Relaxed structures from a DFT study of Ta at the Σ5 (310)[001] symmetric tilt grain boundary in bcc Mo

They can include metastable forms and reference structures, such as a clean host or a free molecule. Learned potentials proposed many of the starting structures, and made any amorphous part.

A slab (Mo129Ta), relaxed in r2SCAN with the first 15 atoms held:
130
Lattice="7.8769 4.9818 0 -7.8769 4.9818 0 0 0 37.72" pbc="T T F"
Mo -1.161 1.522 17.173
Mo 1.989 1.522 17.173
Mo -2.737 6.504 17.173
Mo 0.414 6.504 17.173
Mo 3.565 6.504 17.173
Mo -4.721 4.457 18.357
Mo -1.57 4.457 18.357
Mo 1.581 4.457 18.357
Mo 4.732 4.457 18.357
Mo 0.005 9.439 18.357
Mo -1.973 1.498 19.564
Mo 1.178 1.498 19.564
Mo -3.548 6.48 19.564
Mo -0.397 6.48 19.564
Mo 2.754 6.48 19.564
Mo -2.824 3.407 6.493
Mo 0.327 3.407 6.493
Mo 3.477 3.407 6.493
Mo -1.249 8.389 6.493
Mo 1.902 8.389 6.493
Mo -1.252 1.571 7.282
Mo 1.899 1.571 7.282
Mo -2.827 6.553 7.282
Mo 0.324 6.553 7.282
Mo 3.475 6.553 7.282
Mo -4.403 4.505 8.245
Mo -1.253 4.505 8.245
Mo 1.898 4.505 8.245
Mo 5.049 4.505 8.245
Mo 0.323 9.487 8.245
Mo -2.825 2.498 9.289
Mo 0.326 2.498 9.289
Mo 3.477 2.498 9.289
Mo -1.25 7.48 9.289
Mo 1.901 7.48 9.289
Mo -5.977 5.487 10.256
Mo -2.826 5.487 10.256
Mo 0.325 5.487 10.256
Mo 3.475 5.487 10.256
Mo 6.626 5.487 10.256
Mo -4.399 3.505 11.27
Mo -1.249 3.505 11.27
Mo 1.902 3.505 11.27
Mo 5.053 3.505 11.27
Mo 0.327 8.487 11.27
Mo 0.321 1.515 12.265
Mo -4.406 6.497 12.265
Mo -1.255 6.497 12.265
Mo 1.896 6.497 12.265
Mo 5.047 6.497 12.265
Mo -5.981 4.505 13.257
Mo -2.831 4.505 13.257
Mo 0.32 4.505 13.257
Mo 3.471 4.505 13.257
Mo 6.622 4.505 13.257
Mo -1.252 2.519 14.248
Mo 1.898 2.519 14.249
Mo -2.828 7.501 14.249
Mo 0.323 7.501 14.248
Mo 3.474 7.501 14.248
Mo 0.328 0.51 15.247
Mo -4.398 5.492 15.247
Mo -1.248 5.492 15.247
Mo 1.903 5.492 15.247
Mo 5.054 5.492 15.247
Mo -2.84 3.519 16.249
Mo 0.31 3.52 16.249
Mo 3.461 3.52 16.249
Mo -1.265 8.501 16.249
Mo 1.886 8.501 16.249
Mo -3.456 3.493 20.468
Mo -0.305 3.493 20.468
Mo 2.845 3.494 20.468
Mo -1.881 8.476 20.466
Mo 1.27 8.476 20.468
Mo -0.319 0.48 21.475
Mo -5.046 5.463 21.471
Mo -1.895 5.463 21.473
Mo 1.256 5.463 21.471
Mo 4.407 5.462 21.475
Mo -1.889 2.494 22.485
Mo 1.263 2.495 22.484
Mo -3.463 7.475 22.485
Mo -0.313 7.475 22.486
Mo 2.837 7.476 22.484
Mo -6.611 4.481 23.463
Mo -3.46 4.479 23.462
Mo -0.309 4.479 23.462
Mo 2.843 4.481 23.463
Mo 5.993 4.48 23.46
Mo -0.31 1.489 24.462
Mo -5.035 6.471 24.456
Mo -1.885 6.472 24.459
Mo 1.265 6.471 24.456
Mo 4.417 6.471 24.462
Mo -5.043 3.486 25.463
Mo -1.892 3.487 25.461
Mo 1.258 3.486 25.463
Mo 4.409 3.486 25.461
Mo -0.317 8.468 25.461
Mo 5.986 5.473 26.45
Mo -6.622 5.472 26.458
Mo -3.467 5.475 26.45
Mo -0.315 5.475 26.451
Mo 2.84 5.472 26.457
Mo -3.462 2.477 27.462
Mo -0.311 2.476 27.462
Mo 2.839 2.473 27.456
Mo -1.886 7.464 27.47
Mo 1.265 7.455 27.456
Mo -5.034 4.47 28.429
Mo -1.886 4.468 28.427
Mo 1.261 4.469 28.429
Mo 4.408 4.475 28.429
Mo -0.304 9.457 28.429
Mo -1.887 1.476 29.484
Mo 1.264 1.497 29.476
Mo -3.47 6.468 29.463
Mo -0.303 6.468 29.464
Mo 2.84 6.479 29.476
Mo -3.47 3.54 30.447
Mo -0.312 3.54 30.447
Mo 2.841 3.556 30.44
Mo 1.254 8.538 30.44
Ta -1.89 8.483 30.502
Mo -0.26 0.477 31.245
Mo -1.887 5.348 31.236
Mo -5.016 5.36 31.236
Mo 1.243 5.359 31.236
Mo 4.364 5.46 31.245

A slab (Mo129Ta), relaxed in r2SCAN with the first 15 atoms held:
130
Lattice="7.8769 4.9818 0 -7.8769 4.9818 0 0 0 37.72" pbc="T T F"
Mo -1.161 1.522 17.173
Mo 1.989 1.522 17.173
Mo -2.737 6.504 17.173
Mo 0.414 6.504 17.173
Mo 3.565 6.504 17.173
Mo -4.721 4.457 18.357
Mo -1.57 4.457 18.357
Mo 1.581 4.457 18.357
Mo 4.732 4.457 18.357
Mo 0.005 9.439 18.357
Mo -1.973 1.498 19.564
Mo 1.178 1.498 19.564
Mo -3.548 6.48 19.564
Mo -0.397 6.48 19.564
Mo 2.754 6.48 19.564
Mo -2.822 3.407 6.493
Mo 0.329 3.407 6.493
Mo 3.48 3.407 6.493
Mo -1.246 8.389 6.493
Mo 1.904 8.389 6.493
Mo -1.25 1.57 7.282
Mo 1.901 1.571 7.282
Mo -2.825 6.552 7.282
Mo 0.325 6.552 7.282
Mo 3.476 6.552 7.282
Mo -4.402 4.504 8.245
Mo -1.251 4.504 8.245
Mo 1.9 4.504 8.245
Mo 5.05 4.504 8.245
Mo 0.324 9.486 8.245
Mo -2.824 2.498 9.289
Mo 0.327 2.498 9.289
Mo 3.478 2.498 9.289
Mo -1.248 7.48 9.289
Mo 1.902 7.48 9.289
Mo -5.976 5.486 10.256
Mo -2.825 5.486 10.256
Mo 0.326 5.486 10.256
Mo 3.477 5.486 10.256
Mo 6.627 5.486 10.256
Mo -4.398 3.504 11.27
Mo -1.247 3.504 11.27
Mo 1.903 3.505 11.27
Mo 5.054 3.505 11.27
Mo 0.328 8.486 11.27
Mo 0.321 1.515 12.264
Mo -4.405 6.496 12.264
Mo -1.254 6.497 12.264
Mo 1.897 6.497 12.264
Mo 5.048 6.497 12.264
Mo -5.981 4.505 13.257
Mo -2.83 4.505 13.257
Mo 0.321 4.505 13.257
Mo 3.472 4.505 13.257
Mo 6.622 4.505 13.257
Mo -1.252 2.519 14.248
Mo 1.899 2.519 14.248
Mo -2.827 7.501 14.248
Mo 0.324 7.501 14.248
Mo 3.474 7.501 14.248
Mo 0.328 0.51 15.247
Mo -4.398 5.492 15.247
Mo -1.247 5.492 15.247
Mo 1.904 5.492 15.247
Mo 5.054 5.492 15.247
Mo -2.84 3.52 16.249
Mo 0.311 3.52 16.248
Mo 3.461 3.52 16.248
Mo -1.265 8.502 16.248
Mo 1.886 8.502 16.249
Mo -3.457 3.493 20.469
Mo -0.306 3.493 20.469
Mo 2.845 3.494 20.467
Mo -1.881 8.475 20.466
Mo 1.27 8.476 20.467
Mo -0.32 0.48 21.474
Mo -5.047 5.463 21.474
Mo -1.896 5.463 21.474
Mo 1.256 5.463 21.474
Mo 4.406 5.462 21.474
Mo -1.889 2.493 22.486
Mo 1.261 2.494 22.483
Mo -3.465 7.476 22.486
Mo -0.314 7.476 22.486
Mo 2.838 7.476 22.484
Mo -6.611 4.479 23.462
Mo -3.46 4.479 23.462
Mo -0.311 4.479 23.462
Mo 2.841 4.479 23.462
Mo 5.992 4.479 23.461
Mo -0.31 1.488 24.459
Mo -5.035 6.47 24.461
Mo -1.887 6.471 24.458
Mo 1.262 6.47 24.461
Mo 4.414 6.471 24.459
Mo -5.042 3.485 25.461
Mo -1.893 3.489 25.467
Mo 1.255 3.485 25.461
Mo 4.407 3.487 25.464
Mo -0.318 8.468 25.464
Mo -3.468 5.471 26.448
Mo -0.318 5.471 26.449
Mo -6.62 5.473 26.457
Mo 2.834 5.473 26.457
Mo 5.984 5.475 26.452
Mo -3.465 2.472 27.458
Mo -0.312 2.473 27.458
Mo 2.838 2.47 27.462
Mo -1.889 7.458 27.453
Mo 1.262 7.452 27.462
Mo -5.038 4.461 28.43
Mo 1.263 4.462 28.43
Mo 4.41 4.477 28.431
Mo -0.309 9.459 28.431
Mo -1.888 4.479 28.456
Mo -1.888 1.497 29.479
Mo 1.251 1.498 29.48
Mo -3.473 6.483 29.454
Mo -0.305 6.484 29.455
Mo 2.848 6.479 29.479
Mo -3.478 3.522 30.426
Mo -0.308 3.523 30.427
Mo -1.893 8.518 30.431
Mo 2.834 3.546 30.451
Mo 1.256 8.528 30.451
Mo -0.311 0.392 31.235
Mo -5.032 5.347 31.235
Mo 1.253 5.347 31.235
Mo 4.409 5.375 31.234
Ta -1.889 5.484 31.307
